Relaxed surfaces of BaRuO3 (P63/mmc)

Miller indices refer to the conventional cell with roughly a = 5.8 Å, c = 9.6 Å. A slab's termination, or an adsorbate's site, needn't be the most stable one. Unless it was free, the lattice is the bulk crystal's, which may come from another functional.

A (10-10) slab (8 Ba, 24 O and 8 Ru atoms), relaxed in r2SCAN:
40
Lattice="5.7476 0 0 0 9.5391 0 0 0 25.7552" pbc="T T F"
O 2.874 4.604 8.181
Ba 0 5.044 8.188
O 1.539 7.062 8.86
O 4.208 7.062 8.86
O 0 2.548 9.644
Ru 2.874 5.826 9.609
Ru 2.874 8.366 9.618
Ba 2.874 2.425 9.715
O 1.484 0.055 10.198
O 4.264 0.055 10.198
O 1.42 4.814 10.564
O 4.328 4.814 10.564
Ru 0 1.057 11.051
Ba 0 7.189 11.228
O 2.874 7.225 11.164
Ru 0 3.644 11.313
O 1.331 2.298 11.949
O 4.417 2.298 11.949
O 0 9.416 12.708
Ba 2.874 0.08 12.815
Ba 2.874 4.849 12.941
O 0 4.647 13.048
O 1.331 7.067 13.807
O 4.417 7.067 13.807
Ru 0 8.414 14.442
Ba 0 2.419 14.528
O 2.874 2.455 14.591
Ru 0 5.826 14.704
O 1.42 0.044 15.192
O 4.328 0.044 15.192
O 1.484 4.824 15.558
O 4.264 4.824 15.558
Ba 2.874 7.195 16.04
Ru 2.874 1.056 16.147
Ru 2.874 3.597 16.138
O 0 7.317 16.111
O 1.539 2.293 16.896
O 4.208 2.293 16.896
Ba 0 0.274 17.568
O 2.874 9.374 17.575

A (10-10) slab with H added as an adsorbate (16 Ba, 1 H, 48 O and 16 Ru atoms, net moment 1 μB), relaxed in r2SCAN with the first 44 atoms held:
81
Lattice="5.7476 9.5391 0 -5.7476 9.5391 0 0 0 25.7552" pbc="T T F"
Ba 0 5.044 6.938
O -2.874 14.144 6.931
O 2.874 14.144 6.931
Ba 0 14.583 6.938
O -4.208 7.062 7.61
O -1.539 7.062 7.61
O 1.539 7.062 7.61
O 4.208 7.062 7.61
O 0 2.548 8.394
Ru -2.874 5.826 8.359
Ru 2.874 5.826 8.359
Ru -2.874 8.366 8.368
Ru 2.874 8.366 8.368
O 0 12.087 8.394
Ba -2.874 11.965 8.465
Ba 2.874 11.965 8.465
O -4.264 9.594 8.948
O -1.484 9.594 8.948
O 1.484 9.594 8.948
O 4.264 9.594 8.948
O -1.42 4.814 9.314
O 1.42 4.814 9.314
O -1.42 14.353 9.314
O 1.42 14.353 9.314
Ru 0 1.057 9.801
Ru 0 10.596 9.801
O -2.874 7.225 9.914
O 2.874 7.225 9.914
Ba 0 7.189 9.978
Ba 0 16.728 9.978
Ru 0 3.644 10.063
Ru 0 13.183 10.063
O -1.331 2.298 10.699
O 1.331 2.298 10.699
O -1.331 11.837 10.699
O 1.331 11.837 10.699
O 0 9.416 11.458
O 0 18.956 11.458
Ba -2.874 9.619 11.565
Ba 2.874 9.619 11.565
Ba -2.874 4.849 11.691
Ba 2.874 4.849 11.691
O 0 4.647 11.798
O 0 14.186 11.798
O -1.335 7.062 12.572
O 1.324 7.074 12.56
O -1.325 16.613 12.56
O 1.334 16.601 12.572
Ru -0.008 8.417 13.202
Ru 0.007 17.956 13.202
Ba 0.011 2.424 13.277
O -2.874 11.999 13.318
Ba -0.011 11.963 13.277
O 2.874 12.018 13.311
Ru 0.002 5.818 13.456
Ru -0.003 15.357 13.456
O 1.415 9.594 13.937
O 4.332 9.594 13.937
O -4.303 9.535 13.979
O -1.445 9.535 13.979
O -1.492 4.833 14.31
O 1.494 4.817 14.307
O -1.495 14.356 14.307
O 1.491 14.372 14.31
Ba -2.874 7.193 14.798
Ba 2.873 7.186 14.79
Ru -2.874 10.658 14.843
O 0.006 7.301 14.867
Ru 2.874 10.618 14.866
Ru -2.874 13.106 14.9
Ru 2.874 13.131 14.875
O -0.007 16.84 14.867
O 1.535 11.84 15.638
O 4.213 11.84 15.637
O -4.218 11.827 15.687
O -1.531 11.827 15.687
Ba -0.091 0.261 16.285
O 2.874 9.375 16.315
Ba 0.09 9.801 16.285
O -2.876 9.387 16.558
H -2.872 10.05 17.257

A (10-10) slab with CO added as an adsorbate (16 Ba, 1 C, 49 O and 16 Ru atoms, net moment 1 μB), relaxed in r2SCAN with the first 44 atoms held:
82
Lattice="5.7476 9.5391 0 -5.7476 9.5391 0 0 0 25.7552" pbc="T T F"
Ba 0 5.044 6.938
O -2.874 14.144 6.931
O 2.874 14.144 6.931
Ba 0 14.583 6.938
O -4.208 7.062 7.61
O -1.539 7.062 7.61
O 1.539 7.062 7.61
O 4.208 7.062 7.61
O 0 2.548 8.394
Ru -2.874 5.826 8.359
Ru 2.874 5.826 8.359
Ru -2.874 8.366 8.368
Ru 2.874 8.366 8.368
O 0 12.087 8.394
Ba -2.874 11.965 8.465
Ba 2.874 11.965 8.465
O -4.264 9.594 8.948
O -1.484 9.594 8.948
O 1.484 9.594 8.948
O 4.264 9.594 8.948
O -1.42 4.814 9.314
O 1.42 4.814 9.314
O -1.42 14.353 9.314
O 1.42 14.353 9.314
Ru 0 1.057 9.801
Ru 0 10.596 9.801
O -2.874 7.225 9.914
O 2.874 7.225 9.914
Ba 0 7.189 9.978
Ba 0 16.728 9.978
Ru 0 3.644 10.063
Ru 0 13.183 10.063
O -1.331 2.298 10.699
O 1.331 2.298 10.699
O -1.331 11.837 10.699
O 1.331 11.837 10.699
O 0 9.416 11.458
O 0 18.956 11.458
Ba -2.874 9.619 11.565
Ba 2.874 9.619 11.565
Ba -2.874 4.849 11.691
Ba 2.874 4.849 11.691
O 0 4.647 11.798
O 0 14.186 11.798
O -1.337 7.073 12.545
O 1.331 7.073 12.535
O -1.33 16.612 12.535
O 1.338 16.612 12.545
Ru 0.008 8.417 13.182
Ru -0.008 17.956 13.182
Ba 0.08 2.433 13.306
Ba -0.079 11.972 13.306
O 2.874 11.99 13.327
Ru -0.003 5.826 13.422
O -2.874 11.953 13.449
Ru 0.003 15.366 13.422
O -4.334 9.571 13.946
O -1.413 9.571 13.946
O 1.423 9.584 13.94
O 4.325 9.584 13.94
O 1.452 4.781 14.166
O -1.451 14.321 14.167
O -1.488 4.82 14.289
O 1.489 14.359 14.289
Ba 2.874 7.135 14.811
Ba -2.873 7.19 14.794
O 0.008 7.3 14.83
O -0.007 16.839 14.829
Ru -2.873 10.577 14.91
Ru 2.874 10.584 14.887
Ru 2.874 13.124 14.86
Ru -2.874 13.256 15.141
O 1.543 11.825 15.628
O 4.205 11.825 15.628
O -4.171 11.787 15.711
O -1.577 11.787 15.711
Ba 0.01 0.267 16.348
O -2.874 9.308 16.324
O 2.874 9.372 16.307
Ba -0.009 9.806 16.348
C -2.874 14.167 16.709
O 2.872 5.227 17.712

A (10-10) slab with OH added as an adsorbate (8 Ba, 1 H, 25 O and 8 Ru atoms, net moment 0.5 μB), relaxed in RPBE with the first 24 atoms held:
42
Lattice="5.85 0 0 0 9.6678 0 0 0 25.9325" pbc="T T F"
O 2.925 4.67 6.958
Ba 0 5.126 6.973
O 1.578 7.163 7.632
O 4.272 7.163 7.632
O 0 2.571 8.409
Ru 2.925 5.931 8.408
Ru 2.925 8.462 8.425
Ba 2.925 2.473 8.471
O 1.518 0.066 8.951
O 4.332 0.066 8.951
O 1.445 4.886 9.374
O 4.405 4.886 9.374
Ru 0 1.073 9.83
O 2.925 7.348 10.004
Ru 0 3.669 10.109
Ba 0 7.272 10.059
O 1.346 2.302 10.74
O 4.504 2.302 10.74
O 0 9.51 11.509
Ba 2.925 0.093 11.658
Ba 2.925 4.928 11.775
O 0 4.677 11.923
O 1.345 7.136 12.693
O 4.505 7.136 12.693
Ru 0.001 8.492 13.337
Ba 0.006 2.446 13.398
O 2.932 2.442 13.478
Ru 0.001 5.899 13.557
O 1.422 0.061 14.076
O 4.424 0.051 14.076
O 1.506 4.807 14.315
O 4.361 4.83 14.341
Ru 2.929 1.097 15.037
O 0.008 7.376 15
Ru 2.934 3.674 15.091
Ba 2.932 7.146 15.138
O 1.605 2.336 15.837
O 4.261 2.33 15.817
Ba 0.002 0.305 16.488
O 2.927 9.501 16.47
O 2.948 4.892 16.745
H 2.183 4.609 17.274
